Relaxed structures: Fm-3m NbN(100) on R3m GeTe(11-20)

8 cells of NbN(100) on 3 of GeTe(11-20), with [001] along [1-10-1]; the film is strained by +3.3% and −3.0% in the plane and +0.3% along its normal. The learned potential PET-MAD placed the film on the substrate, for up to three pairs of terminations. DFT then relaxed up to 6 Å on each side of the interface, with the rest of the substrate held and the rest of the film rigid, and the same atoms of each slab alone.

The interface (33 Ge, 48 N, 48 Nb and 33 Te atoms), relaxed in r2SCAN+rVV10:
162
Lattice="4.3195 0 0 0.843 18.0058 0 0 0 48" pbc="T T F"
Te 4.105 2.761 6.574
Te 4.386 8.762 6.574
Te 4.667 14.764 6.574
Ge 4.02 0.068 6.843
Ge 4.301 6.07 6.843
Ge 4.582 12.072 6.843
Ge 2.08 2.937 8.454
Ge 2.361 8.939 8.454
Ge 2.642 14.941 8.454
Te 2.084 5.783 8.648
Te 2.365 11.785 8.648
Te 2.646 17.787 8.648
Te 4.142 2.795 10.841
Te 4.423 8.796 10.841
Te 4.704 14.798 10.841
Ge 4.233 0.078 10.92
Ge 4.514 6.08 10.92
Ge 4.795 12.082 10.92
Ge 2.281 2.988 12.904
Te 2.133 5.795 12.904
Ge 2.562 8.99 12.904
Te 2.414 11.797 12.904
Ge 2.843 14.992 12.904
Te 2.695 17.799 12.904
Te 4.152 2.794 14.992
Ge 4.582 5.989 14.992
Te 4.433 8.796 14.992
Ge 4.863 11.991 14.992
Te 4.714 14.798 14.992
Ge 5.144 17.993 14.992
Ge 2.281 2.988 17.081
Te 2.133 5.795 17.081
Ge 2.562 8.99 17.081
Te 2.414 11.797 17.081
Ge 2.843 14.992 17.081
Te 2.695 17.799 17.081
Te 4.152 2.794 19.169
Ge 4.582 5.989 19.169
Te 4.433 8.796 19.169
Ge 4.863 11.991 19.169
Te 4.714 14.798 19.169
Ge 5.144 17.993 19.169
Ge 2.281 2.988 21.258
Te 2.133 5.795 21.258
Ge 2.562 8.99 21.258
Te 2.414 11.797 21.258
Ge 2.843 14.992 21.258
Te 2.695 17.799 21.258
Ge 4.525 5.983 23.262
Te 4.396 8.795 23.293
Ge 0.568 11.978 23.348
Te 4.168 2.797 23.434
Te 4.734 14.779 23.401
Ge 5.131 17.942 23.506
Te 2.174 5.894 25.238
Ge 2.425 8.951 25.309
Te 2.509 11.728 25.41
Ge 2.798 14.97 25.445
Ge 2.309 3.125 25.502
Te 2.721 17.736 25.532
Te 4.189 8.669 27.376
Te 4.178 3.775 27.591
Ge 0.866 11.764 27.562
Te 4.671 14.409 27.591
Ge 1.06 6.215 27.663
Ge 1.875 17.872 28.412
N 3.215 2.092 30.188
N 1.534 9.006 30.182
N 3.752 11.206 30.196
Nb 1.732 15.658 30.211
Nb 4.011 17.989 30.152
Nb 1.056 2.215 30.294
N 3.568 6.653 30.299
Nb 3.679 8.903 30.326
Nb 1.604 11.216 30.316
N 1.693 13.453 30.302
Nb 3.432 4.215 30.391
N 1.291 4.46 30.39
Nb 1.435 6.805 30.395
Nb 3.848 13.511 30.358
N 3.904 15.753 30.389
N 1.836 17.926 30.543
N 3.201 0.04 32.394
N 1.106 2.066 32.441
Nb 3.267 2.31 32.377
Nb 1.556 8.824 32.414
Nb 3.716 11.36 32.392
N 1.752 15.598 32.405
Nb 1.313 4.301 32.543
N 3.47 4.594 32.509
N 1.354 6.562 32.52
Nb 3.508 6.876 32.462
N 3.716 9.122 32.466
N 1.555 11.078 32.459
Nb 1.744 13.306 32.475
N 3.899 13.602 32.5
Nb 3.92 15.831 32.558
Nb 1.885 17.811 32.636
N 3.263 2.051 34.625
Nb 3.706 8.828 34.639
N 1.548 9.106 34.647
N 3.696 11.06 34.636
N 1.094 0.112 34.743
Nb 1.099 2.367 34.688
Nb 3.499 4.289 34.662
N 1.338 4.613 34.712
N 3.51 6.569 34.671
Nb 1.345 6.889 34.683
Nb 1.535 11.352 34.667
Nb 3.889 13.274 34.667
N 1.728 13.609 34.675
N 3.884 15.536 34.721
Nb 1.728 15.849 34.653
Nb 4.091 17.797 34.655
N 1.16 2.201 36.838
Nb 3.32 2.201 36.838
Nb 1.265 4.451 36.838
N 3.425 4.451 36.838
N 1.371 6.702 36.838
Nb 3.53 6.702 36.838
Nb 1.476 8.953 36.838
N 3.636 8.953 36.838
N 1.581 11.204 36.838
Nb 3.741 11.204 36.838
Nb 1.687 13.454 36.838
N 3.846 13.454 36.838
N 1.792 15.705 36.838
Nb 3.952 15.705 36.838
Nb 1.897 17.956 36.838
N 4.057 17.956 36.838
N 3.324 2.212 39.002
N 1.27 4.462 39.002
N 3.535 6.713 39.002
N 1.48 8.964 39.002
N 3.745 11.214 39.002
N 1.691 13.465 39.002
N 3.956 15.716 39.002
N 1.902 17.967 39.002
Nb 1.165 2.211 39.191
Nb 3.43 4.462 39.191
Nb 1.376 6.712 39.191
Nb 3.641 8.963 39.191
Nb 1.587 11.214 39.191
Nb 3.852 13.465 39.191
Nb 1.798 15.715 39.191
Nb 4.063 17.966 39.191
Nb 3.323 2.197 41.113
Nb 1.269 4.447 41.113
Nb 3.534 6.698 41.113
Nb 1.479 8.949 41.113
Nb 3.744 11.2 41.113
Nb 1.69 13.45 41.113
Nb 3.955 15.701 41.113
Nb 1.901 17.952 41.113
N 1.165 2.2 41.386
N 3.43 4.451 41.386
N 1.375 6.702 41.386
N 3.641 8.953 41.386
N 1.586 11.203 41.386
N 3.851 13.454 41.386
N 1.797 15.705 41.386
N 4.062 17.956 41.386

The strained slab of Fm-3m NbN(100) alone (48 N and 48 Nb atoms), relaxed in r2SCAN+rVV10:
96
Lattice="4.3195 0 0 0.843 18.0058 0 0 0 25.6" pbc="T T F"
N 3.569 15.736 7.15
N 2.936 2.231 7.15
N 0.874 4.428 7.151
N 3.147 6.732 7.151
N 1.085 8.93 7.151
N 3.358 11.235 7.151
N 1.296 13.432 7.151
N 1.507 17.934 7.15
Nb 2.827 0.021 7.454
Nb 0.773 2.135 7.454
Nb 3.038 4.522 7.454
Nb 0.984 6.636 7.454
Nb 3.249 9.025 7.454
Nb 1.195 11.138 7.454
Nb 3.46 13.527 7.454
Nb 1.406 15.641 7.454
Nb 0.622 0.1 9.453
Nb 2.985 2.062 9.454
N 0.824 2.367 9.5
N 2.994 4.297 9.501
Nb 0.833 4.601 9.453
Nb 3.196 6.563 9.454
N 1.035 6.869 9.5
N 3.206 8.799 9.501
Nb 1.044 9.103 9.453
Nb 3.406 11.065 9.454
N 1.245 11.37 9.5
N 3.416 13.3 9.501
Nb 1.254 13.604 9.454
Nb 3.617 15.566 9.454
N 1.456 15.872 9.5
N 3.627 17.802 9.501
N 2.986 2.348 11.648
N 0.844 4.316 11.647
N 3.197 6.85 11.648
N 1.054 8.818 11.648
N 3.408 11.351 11.648
N 1.265 13.319 11.648
N 3.619 15.852 11.647
N 1.476 17.821 11.647
Nb 2.791 0.106 11.703
Nb 0.828 2.057 11.699
Nb 3.002 4.608 11.703
Nb 1.038 6.558 11.698
Nb 3.212 9.109 11.703
Nb 1.25 11.06 11.698
Nb 3.423 13.611 11.703
Nb 1.461 15.561 11.698
N 0.777 2.192 13.846
Nb 2.937 2.192 13.846
Nb 0.883 4.443 13.846
N 3.043 4.443 13.846
N 0.988 6.694 13.846
Nb 3.148 6.694 13.846
Nb 1.094 8.945 13.846
N 3.253 8.945 13.846
N 1.199 11.195 13.846
Nb 3.359 11.195 13.846
Nb 1.304 13.446 13.846
N 3.464 13.446 13.846
N 1.41 15.697 13.846
Nb 3.569 15.697 13.846
Nb 1.515 17.948 13.846
N 3.675 17.948 13.846
N 2.942 2.203 16.01
N 0.887 4.454 16.01
N 3.152 6.705 16.01
N 1.098 8.956 16.01
N 3.363 11.206 16.01
N 1.309 13.457 16.01
N 3.574 15.708 16.01
N 1.52 17.958 16.01
Nb 0.783 2.203 16.199
Nb 3.048 4.454 16.199
Nb 0.994 6.704 16.199
Nb 3.259 8.955 16.199
Nb 1.205 11.206 16.199
Nb 3.47 13.456 16.199
Nb 1.415 15.707 16.199
Nb 3.68 17.958 16.199
Nb 2.941 2.189 18.121
Nb 0.886 4.439 18.121
Nb 3.151 6.69 18.121
Nb 1.097 8.941 18.121
Nb 3.362 11.192 18.121
Nb 1.308 13.442 18.121
Nb 3.573 15.693 18.121
Nb 1.519 17.944 18.121
N 0.782 2.192 18.394
N 3.048 4.443 18.394
N 0.993 6.694 18.394
N 3.258 8.944 18.394
N 1.204 11.195 18.394
N 3.469 13.446 18.394
N 1.415 15.697 18.394
N 3.68 17.947 18.394
